Relaxed point defects in LiAl3Sc4 (P4/mmm)

Each is one defect in a periodic cell, named by the atoms that it adds and removes. Nearby atoms may have rearranged, and its site needn't be the most stable one. Unless it was free, the lattice is the bulk crystal's, which may come from another functional.

One interstitial N atom (Al6Li2NSc8), relaxed in r2SCAN with the lattice free:
17
Lattice="-0.0001 0.0002 -7.1295 -6.6404 -0.0003 10.6944 -0.0001 6.6409 -10.6941" pbc="T T T"
Sc -1.512 5.141 -8.909
Al -3.315 3.338 -7.127
Sc -1.512 1.535 -5.344
Sc -1.699 4.954 -5.344
Sc -5.118 5.141 -5.344
Al -3.315 3.338 -3.562
Sc -1.699 1.722 -1.78
Sc -4.931 4.953 -1.779
Al -3.315 0.017 0.003
Al -6.635 3.338 0.003
Sc -4.931 1.722 1.785
Al -3.315 0.017 3.568
Al -6.635 3.338 3.568
N -6.635 0.017 5.35
Sc -5.118 1.534 5.35
Li -6.635 0.017 7.252
Li -6.635 0.017 10.578
